Relaxed structures from a DFT study of the reaction SiHCl3(g) → SiHCl2* + Cl* (dissociative adsorption) at two neighbouring top atoms (bare Si and bare Si) on otherwise H-covered Si(111)

They can include metastable forms and reference structures, such as a clean host or a free molecule. Learned potentials proposed many of the starting structures, and made any amorphous part.

A slab (Cl3H17Si73), relaxed in r2SCAN+rVV10 with the first 27 atoms held:
93
Lattice="11.5311 0 0 -5.7655 9.9862 0 0 0 30" pbc="T T F"
H 0 0 6
H 3.844 0 6
H 7.687 0 6
H -1.922 3.329 6
H 1.922 3.329 6
H 5.765 3.329 6
H -3.844 6.657 6
H 0 6.657 6
H 3.844 6.657 6
Si 0 0 7.49
Si 3.844 0 7.49
Si 7.687 0 7.49
Si -1.922 3.329 7.49
Si 1.922 3.329 7.49
Si 5.765 3.329 7.49
Si -3.844 6.657 7.49
Si 0 6.657 7.49
Si 3.844 6.657 7.49
Si 0 2.219 8.275
Si 3.844 2.219 8.275
Si 7.687 2.219 8.275
Si -1.922 5.548 8.275
Si 1.922 5.548 8.275
Si 5.766 5.548 8.275
Si -3.844 8.877 8.275
Si 0 8.877 8.275
Si 3.844 8.877 8.275
Si 0 2.221 10.626
Si 3.845 2.22 10.625
Si 7.688 2.219 10.624
Si -1.921 5.548 10.625
Si 1.921 5.548 10.627
Si 5.765 5.546 10.621
Si -3.842 8.878 10.62
Si 0.002 8.877 10.624
Si 3.844 8.877 10.625
Si 1.922 1.11 11.408
Si 5.767 1.11 11.411
Si 9.61 1.11 11.414
Si 0.001 4.439 11.418
Si 3.844 4.439 11.411
Si 7.687 4.438 11.406
Si -1.921 7.769 11.404
Si 1.923 7.767 11.415
Si 5.769 7.765 11.398
Si 5.773 7.764 13.745
Si 1.922 1.109 13.762
Si 5.768 1.11 13.765
Si 9.611 1.11 13.769
Si -0.001 4.44 13.777
Si 3.845 4.44 13.766
Si 7.685 4.438 13.758
Si -1.922 7.771 13.755
Si 1.925 7.767 13.77
Si 3.845 0.001 14.546
Si 5.767 3.329 14.549
Si -3.839 6.657 14.54
Si 3.855 6.661 14.542
Si -5.762 9.978 14.538
Si 7.69 0 14.556
Si 1.923 3.327 14.552
Si 9.605 3.33 14.552
Si -0.004 6.663 14.55
Si 3.846 -0.001 16.898
Si 1.927 3.32 16.92
Si 5.77 3.328 16.901
Si 9.608 3.329 16.911
Si -3.833 6.657 16.89
Si -0.004 6.665 16.909
Si 3.861 6.663 16.9
Si 1.926 9.985 16.91
Si 5.771 9.972 16.894
Si 0 2.204 17.587
Si 1.93 5.552 17.562
Si 3.854 2.214 17.671
Si 7.688 2.218 17.672
Si -1.918 5.547 17.673
Si 5.781 5.547 17.66
Si -3.837 8.872 17.662
Si 0.001 8.882 17.672
Si 3.85 8.877 17.671
H 3.862 2.204 19.167
H 7.679 2.222 19.168
H -1.933 5.559 19.168
H 5.797 5.554 19.156
H -3.839 8.867 19.157
H -0.015 8.892 19.166
H 3.869 8.88 19.165
H 3.527 4.824 20.179
Cl 0.886 3.873 20.833
Cl 1.898 7.032 21.064
Si 2.483 5.088 21.174
Cl 3.219 4.715 23.029

A slab (Cl3H17Si73), relaxed in r2SCAN+rVV10 with the first 27 atoms held:
93
Lattice="11.5311 0 0 -5.7655 9.9862 0 0 0 30" pbc="T T F"
H 0 0 6
H 3.844 0 6
H 7.687 0 6
H -1.922 3.329 6
H 1.922 3.329 6
H 5.765 3.329 6
H -3.844 6.657 6
H 0 6.657 6
H 3.844 6.657 6
Si 0 0 7.49
Si 3.844 0 7.49
Si 7.687 0 7.49
Si -1.922 3.329 7.49
Si 1.922 3.329 7.49
Si 5.765 3.329 7.49
Si -3.844 6.657 7.49
Si 0 6.657 7.49
Si 3.844 6.657 7.49
Si 0 2.219 8.275
Si 3.844 2.219 8.275
Si 7.687 2.219 8.275
Si -1.922 5.548 8.275
Si 1.922 5.548 8.275
Si 5.766 5.548 8.275
Si -3.844 8.877 8.275
Si 0 8.877 8.275
Si 3.844 8.877 8.275
Si 0 2.225 10.622
Si 3.846 2.225 10.626
Si 7.687 2.219 10.615
Si -1.919 5.54 10.622
Si 1.926 5.549 10.628
Si 5.759 5.545 10.629
Si -3.844 8.876 10.629
Si 0.009 8.878 10.623
Si 3.836 8.873 10.621
Si 1.92 1.119 11.402
Si 5.77 1.116 11.405
Si 9.61 1.108 11.393
Si 0.009 4.441 11.423
Si 3.838 4.437 11.44
Si 7.686 4.431 11.405
Si -1.911 7.759 11.384
Si 1.924 7.761 11.429
Si 5.755 7.769 11.405
Si 9.603 1.104 13.743
Si -1.899 7.748 13.719
Si 1.928 1.12 13.754
Si 5.773 1.124 13.753
Si 3.851 4.447 13.81
Si 7.664 4.436 13.757
Si 0.015 4.455 13.786
Si 5.744 7.746 13.757
Si 1.926 7.754 13.788
Si 0.004 -0.001 14.497
Si -1.917 3.327 14.5
Si -3.834 6.668 14.483
Si -1.914 9.967 14.467
Si 1.921 9.985 14.537
Si 1.918 3.325 14.602
Si 5.764 3.325 14.609
Si 0.001 6.665 14.606
Si 3.837 6.657 14.635
Si 7.667 6.659 16.802
Si -1.907 9.983 16.78
Si 7.682 0.004 16.879
Si 9.561 3.371 16.874
Si 5.779 9.937 16.872
Si 5.766 3.346 16.98
Si 2.011 3.397 17.026
Si 3.839 6.65 17.013
Si 0.007 6.666 16.976
Si 0.024 2.242 17.197
Si -1.963 5.586 17.641
Si -3.79 8.864 17.596
Si 3.882 2.133 17.709
Si 7.691 2.201 17.674
Si 5.807 5.58 17.725
Si -0.018 8.914 17.65
Si 3.829 8.905 17.68
Si 1.902 5.601 17.878
H 3.888 1.774 19.146
H -2.151 5.477 19.11
H -3.793 8.862 19.089
H -0.056 9.075 19.127
H 7.76 2.217 19.163
H 6.091 5.725 19.173
H 3.881 9.017 19.163
Cl 3.875 4.312 19.906
Si 1.905 5.579 20.259
Cl -0.033 6.575 20.48
H 1.483 4.436 21.083
Cl 3.015 7.075 21.166
